Relaxed surfaces of CsCu3Co4Mn2O12 (C2/m)

Miller indices refer to the conventional cell with roughly a = 4.9 Å, b = 8.5 Å, c = 25.5 Å, beta = 90.1°. A slab's termination, or an adsorbate's site, needn't be the most stable one. Unless it was free, the lattice is the bulk crystal's, which may come from another functional.

A (021) slab (24 Co, 6 Cs, 18 Cu, 12 Mn and 72 O atoms, net moment 36.8 μB), relaxed in r2SCAN+U with the first 53 atoms held:
132
Lattice="4.9108 0 0 -2.4529 25.9347 0 0 0 29.734" pbc="T T F"
Cu 1.639 3.256 12.542
Co 1.643 20.558 12.535
O 0.81 12.347 12.609
O -1.633 21.545 12.697
O 1.635 5.087 12.842
Co 2.457 13.316 12.77
O -0.808 14.284 12.931
Co 3.27 6.074 13.004
Cu -1.636 23.376 12.998
O 0.001 7.03 13.155
O -1.635 25.205 13.308
Cs 0.943 16.829 13.354
Co 2.455 0.232 13.469
O 4.093 1.194 13.628
O 2.473 19.375 13.777
Cu 4.094 3.026 13.926
Mn -0.813 20.279 13.927
O 3.279 12.116 14.016
O 0.828 21.311 14.098
O 4.091 4.855 14.234
Mn 0.001 13.083 14.169
O 1.634 14.048 14.338
Co 0.815 5.842 14.4
Cu 0.83 23.142 14.403
O 2.457 6.795 14.567
O 0.822 24.973 14.707
Co 0 0 14.867
O 1.636 0.962 15.027
O 0.001 19.14 15.167
Cu 1.628 2.793 15.331
Co 1.643 20.092 15.334
O 0.824 11.886 15.396
O -1.633 21.079 15.5
O 1.63 4.624 15.635
Mn 2.457 12.851 15.565
O -0.821 13.819 15.718
Mn 3.271 5.656 15.807
Cu -1.636 22.909 15.808
O -0.015 6.559 15.957
O -1.635 24.741 16.106
Co 0.003 25.702 16.265
O 4.093 0.729 16.425
Cs 1.515 9.106 16.38
O 2.457 18.905 16.579
Cu 4.094 2.559 16.736
Co -0.812 19.86 16.73
O 3.266 11.65 16.803
O 0.823 20.848 16.892
O 4.091 4.39 17.037
Co 0.001 12.619 16.964
O 1.648 13.587 17.125
Co 0.815 5.377 17.199
Cu 0.819 22.679 17.192
O 2.566 20.352 8.223
O 3.368 13.209 8.389
Co -0.818 21.231 8.486
O 0.726 22.265 8.546
Co -0.01 13.973 8.731
O 1.51 14.953 8.765
Cu 0.823 24.048 8.984
O 0.923 25.874 9.141
Cs 3.055 17.481 9.184
Co -0.001 0.903 9.375
O 1.532 1.891 9.461
O 0.053 20.022 9.602
Mn 1.636 21.008 9.682
Cu 1.628 3.669 9.903
O 0.859 12.77 9.86
Mn 2.445 13.798 9.909
O -1.652 22.023 9.943
O 1.721 5.495 10.069
O -0.846 14.803 10.159
Co 3.271 6.489 10.328
Cu -1.614 23.835 10.256
O -0.113 7.399 10.359
O -1.605 25.649 10.54
Co 2.455 0.697 10.637
O 4.062 1.659 10.859
O 2.456 19.849 10.969
Cu 4.07 3.467 11.177
O 3.292 12.612 11.198
Co -0.811 20.777 11.158
O 0.82 21.767 11.314
Mn 0.007 13.552 11.391
O 4.108 5.282 11.469
Mn 0.815 6.334 11.549
O 1.632 14.518 11.529
Cu 0.819 23.602 11.619
O 2.406 7.278 11.777
O 0.823 25.439 11.917
Cs -0.823 9.873 11.969
Co 0 0.461 12.084
O 1.635 1.421 12.232
O 0 19.598 12.389
O 2.458 6.34 17.353
O 0.823 24.515 17.505
Cs 3.196 16.13 17.576
Co 2.458 25.474 17.649
O 1.635 0.497 17.819
O 0.055 18.652 17.955
Cu 1.636 2.332 18.114
O 0.86 11.374 18.211
Mn 1.642 19.601 18.183
O -1.651 20.652 18.269
O 1.634 4.168 18.426
Mn 2.464 12.381 18.429
O -0.867 13.427 18.494
Co 3.265 5.154 18.574
Cu -1.611 22.468 18.556
O -0.002 6.087 18.759
O -1.603 24.277 18.876
Co 0.003 25.24 19.098
O 4.063 0.288 19.194
O 2.572 18.527 19.369
Co -0.814 19.44 19.401
Cu 4.072 2.102 19.48
O 3.406 11.248 19.615
Mn 0.016 12.259 19.62
O 0.735 20.437 19.667
O 4.106 3.915 19.799
Cu 0.829 22.265 19.829
O 1.554 13.1 19.905
Mn 0.813 4.933 20.052
O 2.396 5.921 20.127
Cs 4.03 8.427 20.236
O 0.927 24.045 20.274
Co 2.458 25.033 20.358
O 1.534 0.068 20.595
Cu 1.63 1.896 20.751
O 1.723 3.684 21.196
Co 3.269 4.716 21.248
O -0.124 5.622 21.495

A (010) slab (24 Co, 6 Cs, 18 Cu, 12 Mn and 72 O atoms, net moment 36 μB), relaxed in r2SCAN+U with the first 58 atoms held:
132
Lattice="4.9108 0 0 0.0026 25.5837 0 0 0 29.142" pbc="T T F"
Co 2.455 0 12.449
O 4.093 0.975 12.449
Cu 4.094 2.831 12.442
O 4.091 4.686 12.446
Co 0.815 5.687 12.448
O 0.824 11.812 12.44
Mn 2.457 12.792 12.448
O 4.09 13.772 12.44
Co 4.099 19.897 12.448
O 0.823 20.898 12.446
Cu 0.819 22.753 12.442
O 0.821 24.609 12.449
O 2.457 6.654 12.456
O 2.457 18.93 12.456
Co 0 0 13.867
O 1.636 0.975 13.867
Cu 1.628 2.831 13.867
O 1.63 4.687 13.867
Mn 3.271 5.734 13.867
O 4.896 6.649 13.867
Cs 1.515 9.23 13.867
O 3.266 11.81 13.867
Co 0.001 12.792 13.867
O 1.648 13.774 13.867
Cs 3.398 16.353 13.867
O 0.018 18.934 13.867
Mn 1.643 19.85 13.867
O 3.284 20.897 13.867
Cu 3.286 22.752 13.867
O 3.277 24.609 13.867
Co 2.455 0 15.284
O 4.093 0.975 15.284
Cu 4.094 2.831 15.291
O 4.091 4.686 15.287
Co 0.815 5.687 15.285
O 2.457 6.654 15.277
O 0.824 11.812 15.293
Mn 2.457 12.792 15.285
O 4.09 13.772 15.293
O 2.457 18.93 15.277
Co 4.099 19.897 15.285
O 0.823 20.898 15.287
Cu 0.819 22.753 15.291
O 0.821 24.609 15.284
Co 0 0 16.701
O 1.637 0.975 16.701
Cu 1.639 2.831 16.694
O 1.635 4.686 16.698
Co 3.27 5.687 16.7
O 0.001 6.654 16.708
O 3.279 11.812 16.692
Mn 0.001 12.792 16.7
O 1.634 13.772 16.692
O 4.912 18.93 16.708
Co 1.643 19.897 16.7
O 3.278 20.898 16.698
Cu 3.274 22.753 16.694
O 3.276 24.609 16.701
O 1.533 0.991 8.224
O 1.732 4.651 8.231
O 4.802 6.594 8.226
O 0.111 18.99 8.226
O 3.182 20.933 8.231
O 3.38 24.593 8.224
Co 0 0 8.302
Co 3.277 5.682 8.343
Co 1.637 19.901 8.343
Cu 1.634 2.819 8.372
Cu 3.28 22.765 8.372
Co 2.455 0 9.578
O 4.062 0.986 9.642
O 4.111 4.662 9.649
Mn 0.822 5.705 9.558
O 2.404 6.693 9.64
O 0.93 11.84 9.621
O 3.984 13.744 9.621
O 2.509 18.891 9.64
Mn 4.091 19.878 9.558
O 0.803 20.922 9.649
O 0.851 24.598 9.642
Cu 4.071 2.822 9.661
Cs 4.341 9.258 9.689
Cs 0.572 16.326 9.689
Cu 0.843 22.761 9.661
Co 2.457 12.792 9.759
Mn 0.001 12.792 10.939
Co 0 0 11.046
O 1.635 0.971 11.034
Cu 1.638 2.831 11.045
O 1.637 4.692 11.044
O 0.002 6.638 11.018
O 4.912 18.945 11.018
O 3.276 20.892 11.044
Cu 3.276 22.753 11.045
O 3.278 24.613 11.034
Co 3.269 5.692 11.052
O 3.314 11.761 11.058
O 1.6 13.823 11.058
Co 1.645 19.891 11.052
O 4.062 0.984 18.099
Cu 4.072 2.82 18.077
O 4.11 4.658 18.09
O 2.405 6.68 18.106
O 0.815 11.821 18.121
Co 2.457 12.792 18.082
O 4.098 13.763 18.121
O 2.508 18.903 18.106
O 0.804 20.925 18.09
Cu 0.841 22.764 18.077
O 0.851 24.6 18.099
Co 2.455 0 18.159
Mn 0.817 5.706 18.177
Cs 4.171 9.218 18.169
Cs 0.743 16.366 18.169
Mn 4.096 19.878 18.177
Co 0 0 19.442
Cu 1.63 2.815 19.368
Co 3.273 5.668 19.406
Co 1.641 19.916 19.406
Cu 3.284 22.769 19.368
O 1.534 0.988 19.515
O 1.723 4.644 19.505
O 4.799 6.577 19.519
O 3.298 11.781 19.522
O 1.616 13.802 19.522
O 0.115 19.007 19.519
O 3.19 20.94 19.505
O 3.379 24.595 19.515
Mn 0.001 12.792 19.605
Mn 2.457 12.792 20.751
O 0.937 11.895 20.953
O 3.976 13.689 20.953

A (111) slab (24 Co, 6 Cs, 18 Cu, 12 Mn and 72 O atoms, net moment 38.6 μB), relaxed in r2SCAN+U with the first 53 atoms held:
132
Lattice="4.9102 0 0 -2.4545 25.9344 0 0 0 29.7323" pbc="T T F"
Cu 3.268 2.792 12.544
Mn -1.634 20.045 12.536
O -0.823 11.884 12.605
O 1.636 21.079 12.709
O 3.27 4.623 12.843
Mn 2.454 12.851 12.775
O 0.825 13.819 12.927
Co 1.636 5.61 13.003
Cu 1.63 22.909 13.011
O -0.008 6.562 13.152
O 1.637 24.74 13.314
Cs -0.756 16.347 13.463
Co 0.001 25.702 13.473
O 0.818 0.73 13.633
O 2.461 18.907 13.777
Cu 0.814 2.562 13.93
Co 0.822 19.86 13.943
O 1.647 11.652 14.011
O -0.814 20.845 14.11
O 0.815 4.392 14.235
Co 0.001 12.619 14.173
O 3.264 13.585 14.335
Co 4.089 5.378 14.403
Cu -0.813 22.675 14.416
O 2.45 6.331 14.568
O -0.817 24.508 14.713
Cs 0.758 8.891 14.882
Co 2.456 25.47 14.872
O 3.274 0.497 15.032
O 0.009 18.676 15.193
Cu 3.281 2.328 15.334
Co -1.635 19.627 15.342
O -0.824 11.419 15.418
O 1.642 20.615 15.502
O 3.276 4.158 15.637
Mn 2.457 12.386 15.57
O 0.824 13.354 15.74
Mn 1.636 5.192 15.809
Cu 1.643 22.446 15.801
O 0.007 6.1 15.96
O 1.638 24.276 16.11
Co 0.001 25.237 16.27
O 0.819 0.265 16.43
O 2.45 18.441 16.58
Cu 0.814 2.095 16.739
Mn 0.821 19.348 16.732
O 1.633 11.187 16.801
O -0.819 20.382 16.904
O 0.815 3.926 17.038
Mn 0 12.154 16.97
O 3.281 13.122 17.122
Co 4.092 4.913 17.198
Cu -0.824 22.212 17.206
O 2.336 19.87 8.209
O 1.583 12.549 8.527
Mn 0.812 20.731 8.471
O -0.733 21.8 8.537
Mn 0.011 13.475 8.652
O 3.361 14.441 8.786
Cu -0.844 23.576 8.98
O -0.926 25.407 9.146
Cs 1.976 17.063 9.323
Co -0.001 0.44 9.382
O 3.376 1.436 9.466
O -0.054 19.542 9.612
Co -1.638 20.569 9.714
Cu 3.271 3.217 9.908
O -0.859 12.255 9.866
Co 2.46 13.311 9.892
O 1.678 21.57 9.973
O 3.167 5.052 10.069
O 0.866 14.328 10.17
Co 1.619 6.039 10.342
Cu 1.663 23.368 10.293
O 0.098 6.978 10.374
O 1.608 25.188 10.546
Co 2.454 0.234 10.641
Cs 3.24 9.592 10.64
O 0.848 1.198 10.863
O 2.458 19.379 10.998
Cu 0.831 3.005 11.181
O 1.635 12.133 11.211
Co 0.813 20.314 11.16
O -0.81 21.301 11.309
Mn 0.004 13.084 11.375
O 0.786 4.824 11.464
O 3.282 14.032 11.516
Mn 4.084 5.879 11.558
Cu -0.809 23.14 11.602
O 2.494 6.829 11.784
O -0.819 24.975 11.918
Co -2.455 25.931 12.089
O 3.274 0.958 12.235
O -0.007 19.131 12.39
O 2.447 5.873 17.339
O -0.819 24.05 17.508
Co 2.457 25.012 17.656
O 3.276 0.033 17.822
Cs 1.962 15.673 17.828
O -0.045 18.162 17.943
Cu 3.271 1.87 18.118
O -0.859 10.909 18.166
Co -1.652 19.188 18.191
O 1.672 20.23 18.238
O 3.269 3.704 18.414
Co 2.456 11.919 18.436
O 0.867 12.972 18.471
Cu 1.655 22.02 18.546
Co 1.635 4.689 18.579
O -0.005 5.623 18.765
O 1.61 23.818 18.884
Cs 3.103 8.178 19.106
Co 0.001 24.775 19.103
O -1.605 25.759 19.199
O 2.289 18.127 19.415
Cu 0.841 1.639 19.485
O 1.556 10.785 19.537
Co 0.77 18.953 19.451
Mn 0.001 11.76 19.683
O -0.729 19.982 19.706
O 0.8 3.449 19.794
O 3.333 12.674 19.804
Cu -0.813 21.799 19.81
Mn 4.087 4.462 20.06
O 2.501 5.44 20.12
O -0.921 23.577 20.275
Co 2.456 24.572 20.365
O 0.923 25.534 20.599
Cu 3.271 1.428 20.754
O 3.17 3.208 21.19
Co 1.622 4.259 21.258
O 0.095 5.102 21.523
